Relaxed structures from a DFT study of I2 adsorbed on Si-terminated TaSi2(10-12)

They can include metastable forms and reference structures, such as a clean host or a free molecule. Learned potentials proposed many of the starting structures, and made any amorphous part.

A slab (I2Si60Ta27), relaxed in rev-vdW-DF2 with the first 45 atoms held:
89
Lattice="14.3049 0 0 -4.6427 10.6756 0 0 0 25" pbc="T T F"
Si 10.787 1.638 6
Si 6.519 2.264 6.038
Si -0.298 5.197 6
Si 9.74 5.822 6.038
Si 2.923 8.755 6
Si -1.344 9.381 6.038
Si 13.721 0.529 6.488
Si 2.636 4.087 6.488
Si 5.857 7.646 6.488
Ta 8.317 0.564 6.88
Si 4.068 1.101 6.86
Ta 11.538 4.123 6.88
Si 7.289 4.66 6.86
Ta 0.454 7.681 6.88
Si 10.509 8.218 6.86
Ta 0.257 3.004 7.31
Ta 3.478 6.563 7.31
Ta 6.698 10.121 7.31
Ta 1.67 0.107 7.74
Ta 4.891 3.665 7.74
Ta 8.112 7.224 7.74
Si 9.069 3.049 7.759
Si -2.015 6.607 7.759
Si 1.205 10.166 7.759
Si 12.182 1.921 8.132
Si 1.098 5.48 8.132
Si 4.319 9.038 8.132
Si 6.761 2.045 8.581
Si 2.493 2.671 8.62
Si 9.981 5.604 8.581
Si 5.714 6.229 8.62
Si -1.103 9.162 8.581
Si 8.935 9.788 8.62
Si 9.695 0.936 9.069
Si -1.389 4.494 9.069
Si 1.831 8.053 9.069
Si 0.042 1.508 9.442
Si 3.263 5.067 9.442
Si 6.483 8.625 9.442
Ta 4.291 0.971 9.461
Ta 7.512 4.53 9.461
Ta 10.733 8.088 9.461
Ta 10.536 3.411 9.891
Ta -0.548 6.97 9.891
Ta 2.672 10.528 9.891
Ta 11.948 0.519 10.324
Si 5.049 3.44 10.314
Ta 0.869 4.076 10.297
Si 8.268 6.998 10.309
Ta 4.083 7.631 10.298
Si -2.815 10.559 10.313
Si 8.183 2.327 10.702
Si 11.394 5.892 10.695
Si 0.315 9.445 10.698
Si 12.781 3.088 11.15
Si 1.694 6.641 11.173
Si 9.148 9.571 11.237
Si 4.912 10.203 11.173
Si 2.701 2.46 11.261
Si 5.918 6.015 11.254
Si 5.65 1.361 11.716
Si 8.868 4.921 11.72
Si -2.218 8.477 11.718
Ta 0.28 1.418 12.022
Ta 3.509 4.971 12.024
Ta 6.73 8.53 12.023
Si 10.409 1.921 12.219
Si -0.678 5.491 12.208
Si 2.543 9.044 12.209
Ta 3.324 0.231 12.386
Ta 6.545 3.79 12.391
Ta 9.759 7.353 12.386
Ta 7.919 0.913 12.839
Ta 11.147 4.481 12.815
Ta 0.049 8.036 12.839
Si 1.131 3.837 12.94
Si 4.344 7.372 12.94
Si 12.277 0.248 12.989
Si 4.152 2.669 13.239
Si 7.365 6.232 13.232
Si -3.727 9.799 13.23
Si 12.816 2.71 13.603
Si 8.878 3.313 13.621
Si 1.689 6.219 13.578
Si -2.22 6.872 13.622
Si 4.88 9.734 13.569
Si 1.004 10.433 13.62
I 12.306 0.91 15.794
I 12.608 1.52 18.624

A slab (I2Si60Ta27), relaxed in rev-vdW-DF2 with the first 45 atoms held:
89
Lattice="14.3049 0 0 -4.6427 10.6756 0 0 0 25" pbc="T T F"
Si 10.787 1.638 6
Si 6.519 2.264 6.038
Si -0.298 5.197 6
Si 9.74 5.822 6.038
Si 2.923 8.755 6
Si -1.344 9.381 6.038
Si 13.721 0.529 6.488
Si 2.636 4.087 6.488
Si 5.857 7.646 6.488
Ta 8.317 0.564 6.88
Si 4.068 1.101 6.86
Ta 11.538 4.123 6.88
Si 7.289 4.66 6.86
Ta 0.454 7.681 6.88
Si 10.509 8.218 6.86
Ta 0.257 3.004 7.31
Ta 3.478 6.563 7.31
Ta 6.698 10.121 7.31
Ta 1.67 0.107 7.74
Ta 4.891 3.665 7.74
Ta 8.112 7.224 7.74
Si 9.069 3.049 7.759
Si -2.015 6.607 7.759
Si 1.205 10.166 7.759
Si 12.182 1.921 8.132
Si 1.098 5.48 8.132
Si 4.319 9.038 8.132
Si 6.761 2.045 8.581
Si 2.493 2.671 8.62
Si 9.981 5.604 8.581
Si 5.714 6.229 8.62
Si -1.103 9.162 8.581
Si 8.935 9.788 8.62
Si 9.695 0.936 9.069
Si -1.389 4.494 9.069
Si 1.831 8.053 9.069
Si 0.042 1.508 9.442
Si 3.263 5.067 9.442
Si 6.483 8.625 9.442
Ta 4.291 0.971 9.461
Ta 7.512 4.53 9.461
Ta 10.733 8.088 9.461
Ta 10.536 3.411 9.891
Ta -0.548 6.97 9.891
Ta 2.672 10.528 9.891
Ta 11.948 0.519 10.325
Si 5.049 3.44 10.314
Ta 0.869 4.076 10.297
Si 8.268 6.999 10.309
Ta 4.083 7.631 10.298
Si -2.815 10.559 10.313
Si 8.183 2.327 10.702
Si 11.394 5.893 10.695
Si 0.315 9.445 10.698
Si 12.781 3.087 11.149
Si 1.694 6.641 11.173
Si 9.148 9.571 11.237
Si 4.912 10.203 11.173
Si 2.7 2.46 11.261
Si 5.918 6.015 11.254
Si 5.65 1.361 11.716
Si 8.867 4.921 11.72
Si -2.218 8.477 11.718
Ta 0.28 1.418 12.023
Ta 3.509 4.971 12.024
Ta 6.73 8.53 12.023
Si 10.409 1.921 12.219
Si -0.678 5.491 12.207
Si 2.543 9.044 12.209
Ta 3.324 0.231 12.386
Ta 6.545 3.79 12.391
Ta 9.759 7.353 12.386
Ta 7.919 0.914 12.839
Ta 11.147 4.482 12.814
Ta 0.049 8.036 12.839
Si 1.131 3.838 12.939
Si 4.344 7.372 12.94
Si 12.277 0.248 12.99
Si 4.152 2.669 13.239
Si 7.364 6.232 13.232
Si -3.726 9.799 13.23
Si 12.818 2.714 13.603
Si 8.879 3.313 13.621
Si 1.689 6.22 13.578
Si -2.22 6.872 13.623
Si 4.879 9.733 13.569
Si 1.003 10.433 13.62
I 12.302 0.932 15.792
I 12.598 1.635 18.603

A slab (I2Si60Ta27), relaxed in rev-vdW-DF2 with the first 45 atoms held:
89
Lattice="14.3049 0 0 -4.6427 10.6756 0 0 0 25" pbc="T T F"
Si 10.787 1.638 6
Si 6.519 2.264 6.038
Si -0.298 5.197 6
Si 9.74 5.822 6.038
Si 2.923 8.755 6
Si -1.344 9.381 6.038
Si 13.721 0.529 6.488
Si 2.636 4.087 6.488
Si 5.857 7.646 6.488
Ta 8.317 0.564 6.88
Si 4.068 1.101 6.86
Ta 11.538 4.123 6.88
Si 7.289 4.66 6.86
Ta 0.454 7.681 6.88
Si 10.509 8.218 6.86
Ta 0.257 3.004 7.31
Ta 3.478 6.563 7.31
Ta 6.698 10.121 7.31
Ta 1.67 0.107 7.74
Ta 4.891 3.665 7.74
Ta 8.112 7.224 7.74
Si 9.069 3.049 7.759
Si -2.015 6.607 7.759
Si 1.205 10.166 7.759
Si 12.182 1.921 8.132
Si 1.098 5.48 8.132
Si 4.319 9.038 8.132
Si 6.761 2.045 8.581
Si 2.493 2.671 8.62
Si 9.981 5.604 8.581
Si 5.714 6.229 8.62
Si -1.103 9.162 8.581
Si 8.935 9.788 8.62
Si 9.695 0.936 9.069
Si -1.389 4.494 9.069
Si 1.831 8.053 9.069
Si 0.042 1.508 9.442
Si 3.263 5.067 9.442
Si 6.483 8.625 9.442
Ta 4.291 0.971 9.461
Ta 7.512 4.53 9.461
Ta 10.733 8.088 9.461
Ta 10.536 3.411 9.891
Ta -0.548 6.97 9.891
Ta 2.672 10.528 9.891
Ta 11.953 0.518 10.297
Si 5.047 3.44 10.309
Ta 0.863 4.072 10.298
Si 8.269 7 10.313
Ta 4.084 7.636 10.325
Si -2.814 10.557 10.314
Si 8.173 2.334 10.695
Si 11.399 5.887 10.698
Si 0.319 9.444 10.702
Si 4.918 10.205 11.149
Si 12.778 3.083 11.173
Si 5.928 6.012 11.236
Si 1.691 6.644 11.173
Si 2.698 2.457 11.254
Si 9.142 9.577 11.261
Si 5.647 1.362 11.72
Si 8.866 4.918 11.718
Si -2.213 8.478 11.716
Ta 0.288 1.412 12.024
Ta 3.509 4.972 12.023
Ta 6.722 8.535 12.023
Si 10.406 1.932 12.208
Si -0.678 5.486 12.209
Si 2.546 9.038 12.219
Ta 3.324 0.232 12.391
Ta 6.539 3.794 12.387
Ta 9.766 7.348 12.386
Ta 7.926 0.923 12.815
Ta 11.133 4.477 12.839
Ta 0.055 8.03 12.839
Si 12.216 0.278 12.94
Si 1.123 3.813 12.94
Si 4.414 7.364 12.99
Si 4.144 2.674 13.232
Si 7.357 6.241 13.23
Si -3.712 9.786 13.239
Si 12.772 2.66 13.578
Si 8.864 3.313 13.622
Si 1.658 6.174 13.569
Si -2.217 6.874 13.62
Si 4.951 9.828 13.603
Si 1.015 10.43 13.621
I 4.426 8.037 15.793
I 4.699 8.697 18.615
